Relaxed structures: Al0.25Ga0.75Sb/Al0.1875Ga0.8125As0.125Sb0.875 on InAs(110)

Each layer is strained to the substrate's lattice, and an alloy is one quasirandom cell.

Bulk Al0.1875Ga0.8125As0.125Sb0.875, strained in its (110) plane (3 Al, 2 As, 13 Ga and 14 Sb atoms), relaxed in r2SCAN+rVV10:
32
Lattice="8.6069 0 0 0 12.172 0 0 0 8.5588" pbc="T T T"
Al 0.013 0.118 0.951
Ga 4.291 0.013 1.071
Sb 2.142 4.535 1.062
Sb 6.465 4.532 1.051
Al 0.002 6.091 1.072
Ga 4.301 6.056 1.059
Sb 2.137 10.681 1.05
Sb 6.468 10.674 1.052
Sb 4.286 1.541 3.229
Sb 0.016 1.552 3.227
Ga 6.45 3.035 3.215
Sb 0.016 7.599 3.236
Sb 4.283 7.583 3.229
Ga 6.464 9.131 3.228
Ga 2.138 9.157 3.207
Ga 2.152 3.114 3.312
Ga 0.001 0.082 5.44
As 2.142 4.531 5.371
Sb 6.461 4.544 5.362
Al 0.112 5.991 5.352
Ga 4.203 5.978 5.366
Sb 2.138 10.682 5.365
Sb 6.47 10.681 5.368
Ga 4.304 12.169 5.356
Ga 2.074 3.036 7.403
Sb 4.294 1.54 7.476
As 0.019 1.561 7.458
Ga 6.543 2.961 7.475
Sb 0.015 7.598 7.466
Sb 4.282 7.577 7.473
Ga 2.157 9.131 7.487
Ga 6.443 9.104 7.471

A superlattice of the two layers (14 Al, 4 As, 50 Ga and 60 Sb atoms), relaxed in r2SCAN:
128
Lattice="8.6069 0 0 0 12.172 0 0 0 34.5016" pbc="T T T"
Al 0.003 0.111 0.928
Sb 2.129 4.538 1.041
Sb 6.473 10.67 1.039
Ga 4.301 0.001 1.084
Sb 6.478 4.528 1.072
Ga 4.307 6.042 1.078
Ga 8.604 6.087 1.115
Sb 2.13 10.686 1.07
Sb 8.603 1.501 3.214
Al 2.15 3.036 3.238
Sb 4.316 7.605 3.224
Al 2.148 9.148 3.241
Ga 6.464 9.157 3.227
Sb 4.307 1.499 3.265
Al 6.457 3.044 3.268
Sb 8.599 7.607 3.269
Ga 4.306 0.003 5.442
Sb 2.157 4.58 5.41
Sb 6.451 4.58 5.433
Ga 4.307 6.114 5.415
Ga 8.605 6.101 5.441
Sb 6.454 10.644 5.42
Sb 2.156 10.65 5.432
Ga 0 12.17 5.4
Sb 0 1.536 7.56
Sb 4.307 1.529 7.598
Ga 2.157 3.064 7.579
Ga 6.453 3.062 7.587
Sb 0.002 7.616 7.601
Sb 4.304 7.611 7.59
Ga 2.156 9.137 7.593
Ga 6.454 9.134 7.59
Al 0 0.017 9.748
Ga 4.306 0.005 9.76
Sb 2.152 4.569 9.758
Sb 6.457 4.568 9.755
Ga 4.306 6.095 9.758
Ga 8.606 6.095 9.759
Sb 6.451 10.644 9.761
Sb 2.158 10.653 9.752
Sb 0.002 1.515 11.947
Sb 4.303 1.513 11.934
Al 6.456 3.052 11.938
Sb 4.309 7.597 11.938
Sb 8.602 7.6 11.931
Al 2.154 9.138 11.933
Ga 6.453 9.131 11.937
Al 2.153 3.057 11.951
Ga 4.305 0.008 14.104
Ga 8.606 0.009 14.127
Sb 2.155 4.572 14.142
Sb 6.453 4.572 14.117
Ga 4.307 6.1 14.119
Ga 8.605 6.098 14.105
Sb 2.154 10.66 14.112
Sb 6.454 10.654 14.106
Sb 4.308 1.512 16.275
Sb 8.6 1.529 16.295
Ga 2.159 3.044 16.31
Ga 6.444 3.055 16.277
Sb 4.308 7.616 16.28
Sb 8.605 7.632 16.252
Ga 2.16 9.143 16.269
Ga 6.449 9.156 16.281
Sb 6.447 4.566 18.438
Al 0.003 6.099 18.414
Ga 4.302 6.101 18.448
Sb 2.161 10.643 18.44
Al 0.006 0.012 18.492
Ga 4.299 0.008 18.452
Sb 2.162 4.565 18.482
Sb 6.447 10.637 18.48
Sb 4.283 1.545 20.608
Ga 6.448 3.039 20.594
Sb 0.022 7.58 20.608
Sb 4.281 7.572 20.648
Ga 2.147 9.14 20.608
Ga 6.46 9.097 20.645
Sb 0.019 1.559 20.668
Ga 2.156 3.125 20.716
Al 0.111 5.983 22.739
Ga 4.304 12.167 22.738
As 2.138 4.523 22.782
Sb 6.461 4.536 22.753
Ga 4.199 5.964 22.773
Sb 2.134 10.681 22.758
Sb 6.474 10.679 22.763
Ga 0.001 0.085 22.87
Ga 2.074 3.027 24.809
Sb 4.295 1.531 24.868
As 0.017 1.557 24.881
Ga 6.543 2.958 24.871
Sb 0.014 7.592 24.855
Sb 4.283 7.572 24.873
Ga 2.157 9.126 24.882
Ga 6.443 9.1 24.866
Al 0.01 0.108 26.919
Ga 4.293 0.005 27.025
Sb 2.14 4.533 27.018
Sb 6.465 4.527 27.008
Ga 4.301 6.05 27.019
Al 0.001 6.089 27.027
Sb 2.136 10.675 27.007
Sb 6.469 10.663 27.01
Sb 0.013 1.544 29.186
Sb 4.283 1.531 29.188
Ga 6.448 3.028 29.173
Sb 0.014 7.592 29.2
Sb 4.28 7.579 29.189
Ga 6.462 9.124 29.189
Ga 2.136 9.153 29.166
Ga 2.148 3.105 29.259
As 2.139 4.526 31.308
Sb 6.458 4.543 31.317
Al 0.111 5.984 31.319
Ga 4.197 5.975 31.327
Sb 2.135 10.672 31.33
Sb 6.47 10.673 31.328
Ga 4.302 12.164 31.326
Ga 0 0.075 31.395
Ga 2.067 3.043 33.336
Sb 4.291 1.547 33.444
As 0.019 1.563 33.399
Ga 6.548 2.963 33.429
Sb 4.278 7.568 33.437
Ga 6.446 9.081 33.423
Sb 0.016 7.576 33.45
Ga 2.151 9.121 33.457
